Relaxed surfaces of Ni11As10Bi3 (R-3m)

Miller indices refer to the conventional cell with roughly a = 3.6 Å, c = 102.8 Å. A slab's termination, or an adsorbate's site, needn't be the most stable one. Unless it was free, the lattice is the bulk crystal's, which may come from another functional.

A (0001) slab with OH added as an adsorbate (30 As, 9 Bi, 1 H, 33 Ni and 1 O atoms), relaxed in RPBE with the first 66 atoms held:
74
Lattice="0 6.3683 0 -5.5151 3.1842 0 0 0 46.266" pbc="T T F"
Bi 0 0 6.029
Bi -1.838 3.184 6.029
Bi -3.677 6.368 6.029
Ni -3.677 2.123 7.729
Ni 0 2.123 7.729
Ni -1.838 5.307 7.729
As -1.838 1.061 8.855
As -3.677 4.246 8.855
As 0 4.246 8.855
Ni -3.677 2.123 10.212
Ni 0 2.123 10.212
Ni -1.838 5.307 10.212
As 0 0 11.461
As -1.838 3.184 11.461
As -3.677 6.368 11.461
Ni -3.677 2.123 12.741
Ni 0 2.123 12.741
Ni -1.838 5.307 12.741
As -1.838 1.061 14.02
As -3.677 4.246 14.02
As 0 4.246 14.02
Ni -3.677 2.123 15.29
Ni 0 2.123 15.29
Ni -1.838 5.307 15.29
As 0 0 16.559
As -1.838 3.184 16.559
As -3.677 6.368 16.559
Ni -3.677 2.123 17.834
Ni 0 2.123 17.834
Ni -1.838 5.307 17.834
As -1.838 1.061 19.107
As -3.677 4.246 19.107
As 0 4.246 19.107
Ni -3.677 2.123 20.378
Ni 0 2.123 20.378
Ni -1.838 5.307 20.378
As 0 0 21.648
As -1.838 3.184 21.648
As -3.677 6.368 21.648
Ni -3.677 2.123 22.921
Ni 0 2.123 22.921
Ni -1.838 5.307 22.921
As -1.838 1.061 24.196
As -3.677 4.246 24.196
As 0 4.246 24.196
Ni -3.677 2.123 25.465
Ni 0 2.123 25.465
Ni -1.838 5.307 25.465
As 0 0 26.735
As -1.838 3.184 26.735
As -3.677 6.368 26.735
Ni -3.677 2.123 28.014
Ni 0 2.123 28.014
Ni -1.838 5.307 28.014
As -1.838 1.061 29.294
As -3.677 4.246 29.294
As 0 4.246 29.294
Ni -3.677 2.123 30.543
Ni 0 2.123 30.543
Ni -1.838 5.307 30.543
As 0 0 31.891
As -1.838 3.184 31.891
As -3.677 6.368 31.891
Ni -3.677 2.123 33.038
Ni 0 2.123 33.038
Ni -1.838 5.307 33.038
Bi -1.824 1.053 34.816
Bi -0.014 4.237 34.816
Bi -3.677 4.262 34.816
Bi -0.237 0.137 37.658
Bi -1.602 3.321 37.658
Bi -3.677 6.095 37.658
O -3.677 2.123 38.696
H -3.677 2.123 39.673

A (0001) slab with OH added as an adsorbate (30 As, 9 Bi, 1 H, 33 Ni and 1 O atoms), relaxed in RPBE with the first 63 atoms held:
74
Lattice="0 6.3683 0 -5.5151 3.1842 0 0 0 46.266" pbc="T T F"
Bi 0 0 6.237
Bi -1.838 3.184 6.237
Bi -3.677 6.368 6.237
Bi -1.838 1.061 8.991
Bi -3.677 4.246 8.991
Bi 0 4.246 8.991
Ni -3.677 2.123 10.728
Ni 0 2.123 10.728
Ni -1.838 5.307 10.728
As 0 0 11.875
As -1.838 3.184 11.875
As -3.677 6.368 11.875
Ni -3.677 2.123 13.223
Ni 0 2.123 13.223
Ni -1.838 5.307 13.223
As -1.838 1.061 14.472
As -3.677 4.246 14.472
As 0 4.246 14.472
Ni -3.677 2.123 15.752
Ni 0 2.123 15.752
Ni -1.838 5.307 15.752
As 0 0 17.03
As -1.838 3.184 17.03
As -3.677 6.368 17.03
Ni -3.677 2.123 18.301
Ni 0 2.123 18.301
Ni -1.838 5.307 18.301
As -1.838 1.061 19.57
As -3.677 4.246 19.57
As 0 4.246 19.57
Ni -3.677 2.123 20.845
Ni 0 2.123 20.845
Ni -1.838 5.307 20.845
As 0 0 22.118
As -1.838 3.184 22.118
As -3.677 6.368 22.118
Ni -3.677 2.123 23.388
Ni 0 2.123 23.388
Ni -1.838 5.307 23.388
As -1.838 1.061 24.658
As -3.677 4.246 24.658
As 0 4.246 24.658
Ni -3.677 2.123 25.932
Ni 0 2.123 25.932
Ni -1.838 5.307 25.932
As 0 0 27.207
As -1.838 3.184 27.207
As -3.677 6.368 27.207
Ni -3.677 2.123 28.476
Ni 0 2.123 28.476
Ni -1.838 5.307 28.476
As -1.838 1.061 29.746
As -3.677 4.246 29.746
As 0 4.246 29.746
Ni -3.677 2.123 31.025
Ni 0 2.123 31.025
Ni -1.838 5.307 31.025
As 0 0 32.305
As -1.838 3.184 32.305
As -3.677 6.368 32.305
Ni -3.677 2.123 33.554
Ni 0 2.123 33.554
Ni -1.838 5.307 33.554
As -1.837 7.427 34.619
As -3.675 4.24 35.156
As -5.511 7.426 35.156
Ni -0.217 1.992 36.054
Ni -1.836 5.556 36.056
Ni -3.453 8.359 36.052
Bi -5.46 3.153 37.845
Bi -1.84 3.271 37.823
Bi -3.745 6.331 37.832
O -1.819 7.4 39.229
H -1.797 7.367 40.201

A (0001) slab with OH added as an adsorbate (30 As, 9 Bi, 1 H, 33 Ni and 1 O atoms), relaxed in RPBE with the first 66 atoms held:
74
Lattice="0 6.3683 0 -5.5151 3.1842 0 0 0 46.266" pbc="T T F"
Bi 0 0 6.029
Bi -1.838 3.184 6.029
Bi -3.677 6.368 6.029
Ni -3.677 2.123 7.729
Ni 0 2.123 7.729
Ni -1.838 5.307 7.729
As -1.838 1.061 8.855
As -3.677 4.246 8.855
As 0 4.246 8.855
Ni -3.677 2.123 10.212
Ni 0 2.123 10.212
Ni -1.838 5.307 10.212
As 0 0 11.461
As -1.838 3.184 11.461
As -3.677 6.368 11.461
Ni -3.677 2.123 12.741
Ni 0 2.123 12.741
Ni -1.838 5.307 12.741
As -1.838 1.061 14.02
As -3.677 4.246 14.02
As 0 4.246 14.02
Ni -3.677 2.123 15.29
Ni 0 2.123 15.29
Ni -1.838 5.307 15.29
As 0 0 16.559
As -1.838 3.184 16.559
As -3.677 6.368 16.559
Ni -3.677 2.123 17.834
Ni 0 2.123 17.834
Ni -1.838 5.307 17.834
As -1.838 1.061 19.107
As -3.677 4.246 19.107
As 0 4.246 19.107
Ni -3.677 2.123 20.378
Ni 0 2.123 20.378
Ni -1.838 5.307 20.378
As 0 0 21.648
As -1.838 3.184 21.648
As -3.677 6.368 21.648
Ni -3.677 2.123 22.921
Ni 0 2.123 22.921
Ni -1.838 5.307 22.921
As -1.838 1.061 24.196
As -3.677 4.246 24.196
As 0 4.246 24.196
Ni -3.677 2.123 25.465
Ni 0 2.123 25.465
Ni -1.838 5.307 25.465
As 0 0 26.735
As -1.838 3.184 26.735
As -3.677 6.368 26.735
Ni -3.677 2.123 28.014
Ni 0 2.123 28.014
Ni -1.838 5.307 28.014
As -1.838 1.061 29.294
As -3.677 4.246 29.294
As 0 4.246 29.294
Ni -3.677 2.123 30.543
Ni 0 2.123 30.543
Ni -1.838 5.307 30.543
As 0 0 31.891
As -1.838 3.184 31.891
As -3.677 6.368 31.891
Ni -3.677 2.123 33.038
Ni 0 2.123 33.038
Ni -1.838 5.307 33.038
Bi -1.847 1.066 34.805
Bi -0.011 4.225 34.796
Bi -3.665 4.266 34.796
Bi -1.56 3.31 37.641
Bi -3.647 6.065 37.641
Bi -0.307 0.177 38.235
O -0.493 0.285 40.369
H -5.249 3.03 40.792

A (0001) slab with OH added as an adsorbate (30 As, 9 Bi, 1 H, 33 Ni and 1 O atoms), relaxed in RPBE with the first 66 atoms held:
74
Lattice="0 6.3683 0 -5.5151 3.1842 0 0 0 46.266" pbc="T T F"
Bi 0 0 6.029
Bi -1.838 3.184 6.029
Bi -3.677 6.368 6.029
Ni -3.677 2.123 7.729
Ni 0 2.123 7.729
Ni -1.838 5.307 7.729
As -1.838 1.061 8.855
As -3.677 4.246 8.855
As 0 4.246 8.855
Ni -3.677 2.123 10.212
Ni 0 2.123 10.212
Ni -1.838 5.307 10.212
As 0 0 11.461
As -1.838 3.184 11.461
As -3.677 6.368 11.461
Ni -3.677 2.123 12.741
Ni 0 2.123 12.741
Ni -1.838 5.307 12.741
As -1.838 1.061 14.02
As -3.677 4.246 14.02
As 0 4.246 14.02
Ni -3.677 2.123 15.29
Ni 0 2.123 15.29
Ni -1.838 5.307 15.29
As 0 0 16.559
As -1.838 3.184 16.559
As -3.677 6.368 16.559
Ni -3.677 2.123 17.834
Ni 0 2.123 17.834
Ni -1.838 5.307 17.834
As -1.838 1.061 19.107
As -3.677 4.246 19.107
As 0 4.246 19.107
Ni -3.677 2.123 20.378
Ni 0 2.123 20.378
Ni -1.838 5.307 20.378
As 0 0 21.648
As -1.838 3.184 21.648
As -3.677 6.368 21.648
Ni -3.677 2.123 22.921
Ni 0 2.123 22.921
Ni -1.838 5.307 22.921
As -1.838 1.061 24.196
As -3.677 4.246 24.196
As 0 4.246 24.196
Ni -3.677 2.123 25.465
Ni 0 2.123 25.465
Ni -1.838 5.307 25.465
As 0 0 26.735
As -1.838 3.184 26.735
As -3.677 6.368 26.735
Ni -3.677 2.123 28.014
Ni 0 2.123 28.014
Ni -1.838 5.307 28.014
As -1.838 1.061 29.294
As -3.677 4.246 29.294
As 0 4.246 29.294
Ni -3.677 2.123 30.543
Ni 0 2.123 30.543
Ni -1.838 5.307 30.543
As 0 0 31.891
As -1.838 3.184 31.891
As -3.677 6.368 31.891
Ni -3.677 2.123 33.038
Ni 0 2.123 33.038
Ni -1.838 5.307 33.038
Bi -0.023 4.237 34.799
Bi -3.662 4.254 34.786
Bi -1.858 7.416 34.794
Bi -1.769 3.564 37.701
Bi -3.311 6.26 37.687
Bi -0.215 6.27 38.326
O -0.429 6.412 40.457
H -5.423 8.897 40.893

A (0001) slab (30 As, 9 Bi and 33 Ni atoms), relaxed in RPBE with the first 66 atoms held:
72
Lattice="0 6.3683 0 -5.5151 3.1842 0 0 0 46.266" pbc="T T F"
Bi 0 0 6.029
Bi -1.838 3.184 6.029
Bi -3.677 6.368 6.029
Ni -3.677 2.123 7.729
Ni 0 2.123 7.729
Ni -1.838 5.307 7.729
As -1.838 1.061 8.855
As -3.677 4.246 8.855
As 0 4.246 8.855
Ni -3.677 2.123 10.212
Ni 0 2.123 10.212
Ni -1.838 5.307 10.212
As 0 0 11.461
As -1.838 3.184 11.461
As -3.677 6.368 11.461
Ni -3.677 2.123 12.741
Ni 0 2.123 12.741
Ni -1.838 5.307 12.741
As -1.838 1.061 14.02
As -3.677 4.246 14.02
As 0 4.246 14.02
Ni -3.677 2.123 15.29
Ni 0 2.123 15.29
Ni -1.838 5.307 15.29
As 0 0 16.559
As -1.838 3.184 16.559
As -3.677 6.368 16.559
Ni -3.677 2.123 17.834
Ni 0 2.123 17.834
Ni -1.838 5.307 17.834
As -1.838 1.061 19.107
As -3.677 4.246 19.107
As 0 4.246 19.107
Ni -3.677 2.123 20.378
Ni 0 2.123 20.378
Ni -1.838 5.307 20.378
As 0 0 21.648
As -1.838 3.184 21.648
As -3.677 6.368 21.648
Ni -3.677 2.123 22.921
Ni 0 2.123 22.921
Ni -1.838 5.307 22.921
As -1.838 1.061 24.196
As -3.677 4.246 24.196
As 0 4.246 24.196
Ni -3.677 2.123 25.465
Ni 0 2.123 25.465
Ni -1.838 5.307 25.465
As 0 0 26.735
As -1.838 3.184 26.735
As -3.677 6.368 26.735
Ni -3.677 2.123 28.014
Ni 0 2.123 28.014
Ni -1.838 5.307 28.014
As -1.838 1.061 29.294
As -3.677 4.246 29.294
As 0 4.246 29.294
Ni -3.677 2.123 30.543
Ni 0 2.123 30.543
Ni -1.838 5.307 30.543
As 0 0 31.891
As -1.838 3.184 31.891
As -3.677 6.368 31.891
Ni -3.677 2.123 33.038
Ni 0 2.123 33.038
Ni -1.838 5.307 33.038
Bi -3.66 4.255 34.806
Bi -0.016 4.256 34.806
Bi -1.838 7.411 34.806
Bi -1.837 3.5 37.699
Bi -3.402 6.219 37.698
Bi -0.265 6.214 37.7
